Relaxed structures from a DFT study of one Pd atom on free-standing monolayer 1H-MoTe2 with one Mo vacancy

They can include metastable forms and reference structures, such as a clean host or a free molecule. Learned potentials proposed many of the starting structures, and made any amorphous part.

A slab (Mo20PdTe42), relaxed in r2SCAN+rVV10:
63
Lattice="15.928 3.0653 0 -10.6187 12.2614 0 0 0 18" pbc="T T F"
Te -0.072 14.25 6.746
Te 3.52 2.047 6.836
Te 7.042 2.033 6.825
Te 5.298 5.123 6.831
Te 8.856 5.091 6.826
Te -1.752 5.161 6.753
Te 1.767 5.161 6.799
Te -7.023 8.148 6.763
Te 10.639 8.145 6.822
Te -3.547 8.17 6.835
Te 0.005 8.17 6.827
Te 3.55 8.213 6.815
Te 7.09 8.188 6.834
Te -5.294 11.207 6.777
Te -1.776 11.231 6.819
Te 1.709 11.228 6.761
Te 12.436 5.078 6.897
Te 5.315 11.291 6.87
Te 0.006 1.928 7.24
Te -8.922 11.284 7.211
Te 3.593 14.352 7.224
Mo 8.834 3.019 8.609
Mo 5.28 3.073 8.624
Mo -3.51 6.116 8.613
Mo -0.016 6.117 8.631
Mo 7.089 6.129 8.612
Mo 10.619 6.115 8.629
Mo 3.52 6.187 8.615
Mo -5.342 9.197 8.627
Mo -1.765 9.195 8.609
Mo 1.761 9.223 8.613
Mo 5.314 9.218 8.626
Mo 8.895 9.212 8.615
Mo -3.551 12.224 8.61
Mo 0 12.264 8.627
Mo 12.108 2.991 8.663
Mo 1.888 3.235 8.667
Mo -1.821 3.302 8.669
Mo 3.385 12.077 8.663
Mo 7.233 12.099 8.656
Mo -6.858 12.295 8.67
Te 7.041 2.031 10.397
Te 0.007 2.36 10.439
Te 5.305 5.132 10.401
Te 8.843 5.085 10.404
Te 12.411 5.088 10.409
Te 10.641 8.148 10.412
Te -3.536 8.173 10.395
Te -0.002 8.181 10.405
Te 3.549 8.216 10.416
Te 7.097 8.178 10.397
Te -8.584 11.115 10.401
Te -1.781 11.222 10.407
Te 5.32 11.264 10.424
Te 3.255 14.156 10.388
Te 3.557 2.073 10.467
Te -1.782 5.228 10.524
Te 1.791 5.222 10.481
Te -6.989 8.103 10.505
Te -5.218 11.196 10.497
Te 1.666 11.173 10.509
Te -0.144 14.241 10.519
Pd 15.911 3.062 11.254

A slab (Mo20PdTe42, net moment 2 μB), relaxed in r2SCAN+rVV10:
63
Lattice="15.928 3.0653 0 -10.6187 12.2614 0 0 0 18" pbc="T T F"
Te -1.775 5.168 6.531
Te -7.032 8.137 6.541
Te -0.03 14.277 6.548
Te 3.515 2.034 6.587
Te 7.059 2.046 6.597
Te 5.288 5.121 6.609
Te 8.844 5.086 6.599
Te 12.395 5.104 6.61
Te 1.764 5.159 6.56
Te -3.535 8.186 6.597
Te 0.014 8.191 6.611
Te 3.543 8.203 6.618
Te 7.086 8.171 6.618
Te 10.627 8.161 6.597
Te -5.309 11.217 6.554
Te -1.769 11.252 6.604
Te 1.77 11.262 6.641
Te -0.032 2.08 6.711
Te 5.296 11.251 6.71
Te -8.902 11.208 6.762
Te 3.627 14.329 6.875
Mo 8.856 3.032 8.398
Mo 5.282 3.063 8.387
Mo 12.219 3.051 8.406
Mo -1.83 3.23 8.389
Mo 1.813 3.174 8.379
Mo -3.521 6.137 8.385
Mo -0.021 6.114 8.386
Mo 7.086 6.114 8.396
Mo 10.608 6.121 8.391
Mo 3.509 6.161 8.406
Mo -5.325 9.194 8.386
Mo -1.768 9.206 8.393
Mo 1.768 9.2 8.428
Mo 5.321 9.157 8.435
Mo 8.882 9.204 8.4
Mo 7.231 12.136 8.42
Mo -3.571 12.249 8.382
Mo -6.994 12.252 8.392
Mo -0.016 12.299 8.418
Mo 3.461 12.139 8.537
Te 3.688 14.46 9.969
Te -0.026 2.098 10.062
Te -8.85 11.21 10.079
Te 3.513 2.041 10.182
Te 7.051 2.038 10.177
Te 1.751 5.143 10.219
Te 5.294 5.106 10.181
Te 8.848 5.086 10.189
Te 12.394 5.126 10.179
Te -1.779 5.168 10.241
Te 7.12 8.139 10.202
Te -3.536 8.181 10.178
Te -0.022 8.153 10.19
Te 3.537 8.177 10.229
Te 10.64 8.16 10.187
Te -5.305 11.218 10.216
Te -1.819 11.247 10.186
Te -6.985 8.133 10.258
Te 1.568 11.16 10.321
Te 5.453 11.172 10.26
Te -0.037 14.291 10.268
Pd 3.499 12.376 11.469

A slab (Mo20PdTe42, net moment 2 μB), relaxed in r2SCAN+rVV10:
63
Lattice="15.928 3.0653 0 -10.6187 12.2614 0 0 0 18" pbc="T T F"
Te -1.758 5.137 6.424
Te 1.754 5.137 6.426
Te -5.248 11.207 6.426
Te -0.068 14.273 6.421
Te 3.536 2.038 6.498
Te 7.057 2.035 6.483
Te 5.29 5.123 6.481
Te 8.833 5.099 6.487
Te 12.375 5.103 6.5
Te -7.045 8.174 6.459
Te -3.534 8.164 6.499
Te 0.006 8.163 6.497
Te 3.54 8.187 6.489
Te 7.09 8.187 6.491
Te 10.629 8.173 6.481
Te -1.757 11.232 6.493
Te 1.744 11.238 6.457
Te 5.312 11.266 6.5
Te 3.503 14.343 6.647
Te -0.01 1.922 6.707
Te -8.816 11.27 6.653
Mo 8.835 3.031 8.278
Mo 12.171 3.04 8.282
Mo 5.305 3.083 8.277
Mo -1.835 3.204 8.28
Mo 1.822 3.201 8.28
Mo -3.51 6.109 8.283
Mo 0 6.091 8.282
Mo 3.5 6.132 8.279
Mo 7.066 6.132 8.276
Mo 10.597 6.139 8.277
Mo -5.315 9.214 8.287
Mo -1.763 9.188 8.283
Mo 1.764 9.213 8.284
Mo 5.314 9.204 8.278
Mo 8.882 9.216 8.282
Mo -6.873 12.239 8.286
Mo -3.541 12.24 8.282
Mo 3.475 12.18 8.294
Mo 7.147 12.173 8.297
Mo 0.011 12.282 8.285
Te -0.008 1.894 9.839
Te -8.764 11.257 9.978
Te 3.466 14.338 9.963
Te 3.542 2.049 10.065
Te 7.056 2.039 10.073
Te -1.756 5.133 10.139
Te 1.757 5.138 10.135
Te 5.293 5.124 10.072
Te 8.832 5.099 10.065
Te 12.369 5.112 10.062
Te -7.04 8.164 10.121
Te -3.532 8.162 10.07
Te 0.005 8.162 10.069
Te 3.541 8.182 10.071
Te 7.091 8.181 10.065
Te 10.63 8.17 10.08
Te -5.237 11.209 10.145
Te -1.759 11.232 10.073
Te 1.74 11.232 10.12
Te 5.311 11.258 10.108
Te -0.08 14.274 10.143
Pd 5.304 13.505 11.579

A slab (Mo20PdTe42), relaxed in r2SCAN+rVV10:
63
Lattice="15.928 3.0653 0 -10.6187 12.2614 0 0 0 18" pbc="T T F"
Te -1.756 5.175 7.114
Te -5.245 11.203 7.132
Te -0.099 14.254 7.116
Te 7.055 2.037 7.212
Te 3.545 2.058 7.21
Te 5.294 5.127 7.212
Te 8.837 5.097 7.209
Te 1.762 5.171 7.151
Te -7.042 8.164 7.172
Te -3.539 8.163 7.218
Te 0.006 8.181 7.213
Te 3.547 8.201 7.203
Te 7.088 8.184 7.214
Te 10.63 8.164 7.205
Te -1.775 11.229 7.206
Te 1.726 11.23 7.169
Te 5.314 11.263 7.208
Te 12.404 5.093 7.257
Te -8.747 11.246 7.283
Te 3.432 14.3 7.292
Te -0.001 2.014 7.385
Mo 8.844 3.031 9
Mo 12.142 2.973 9
Mo 5.302 3.08 9
Mo 1.848 3.227 9
Mo -1.803 3.286 9
Mo -3.504 6.108 9
Mo -0.012 6.118 9
Mo 7.075 6.133 9
Mo 10.592 6.133 9
Mo 3.505 6.164 9
Mo -5.319 9.21 9
Mo -1.768 9.195 9
Mo 1.772 9.222 9
Mo 5.313 9.217 9
Mo 8.876 9.218 9
Mo -3.551 12.231 9
Mo 3.464 12.181 9
Mo 7.149 12.196 9
Mo -6.862 12.251 9
Mo -0.012 12.274 9
Pd 5.311 15.117 9
Te -0.001 2.014 10.615
Te 12.404 5.093 10.743
Te -8.747 11.246 10.717
Te 3.432 14.3 10.708
Te 7.055 2.037 10.788
Te 3.545 2.058 10.79
Te 5.294 5.127 10.788
Te 8.837 5.097 10.791
Te 1.762 5.171 10.849
Te -7.042 8.164 10.828
Te -3.539 8.163 10.782
Te 0.006 8.181 10.787
Te 3.547 8.201 10.797
Te 7.088 8.184 10.786
Te 10.63 8.164 10.794
Te -1.775 11.228 10.794
Te 1.726 11.23 10.831
Te 5.314 11.263 10.792
Te -1.756 5.175 10.885
Te -5.245 11.203 10.868
Te -0.099 14.254 10.884

A slab (Mo20PdTe42), relaxed in r2SCAN+rVV10:
63
Lattice="15.928 3.0653 0 -10.6187 12.2614 0 0 0 18" pbc="T T F"
Te 1.77 5.208 7.13
Te -7.034 8.161 7.129
Te -5.289 11.207 7.131
Te 1.682 11.193 7.123
Te 7.062 2.039 7.211
Te 3.547 2.064 7.221
Te -1.771 5.142 7.172
Te 5.303 5.137 7.216
Te 8.848 5.101 7.209
Te 12.402 5.094 7.211
Te -3.555 8.173 7.22
Te -0.018 8.176 7.211
Te 3.535 8.202 7.205
Te 7.092 8.19 7.215
Te 10.623 8.16 7.208
Te -1.794 11.24 7.211
Te 5.303 11.241 7.224
Te -0.04 14.277 7.177
Te 0.058 2.15 7.276
Te 3.47 14.2 7.274
Te -8.928 11.29 7.417
Mo 8.848 3.042 9
Mo 12.296 3.03 8.999
Mo 5.315 3.09 9.001
Mo -1.788 3.153 8.999
Pd 15.648 3.222 8.998
Mo 1.856 3.289 9
Mo -3.529 6.115 9
Mo -0.002 6.121 9
Mo 7.09 6.141 9.001
Mo 10.625 6.115 9
Mo 3.503 6.168 9.001
Mo -5.351 9.214 9.001
Mo -1.782 9.2 9.001
Mo 1.744 9.22 9
Mo 5.306 9.196 9.001
Mo 8.879 9.234 9
Mo 3.379 12.077 9
Mo 7.198 12.116 9
Mo -6.898 12.249 9
Mo -3.58 12.234 9
Mo -0.001 12.252 9
Te -8.93 11.291 10.581
Te 0.057 2.149 10.723
Te 3.47 14.2 10.724
Te 7.062 2.039 10.79
Te 3.546 2.064 10.78
Te -1.771 5.141 10.828
Te 5.303 5.137 10.786
Te 8.849 5.101 10.792
Te 12.402 5.094 10.787
Te -3.555 8.172 10.78
Te -0.018 8.176 10.789
Te 3.535 8.203 10.796
Te 7.092 8.19 10.786
Te 10.623 8.159 10.792
Te -1.794 11.241 10.79
Te 5.303 11.242 10.776
Te -0.04 14.277 10.822
Te 1.769 5.207 10.87
Te -7.035 8.161 10.871
Te -5.289 11.208 10.87
Te 1.682 11.194 10.877
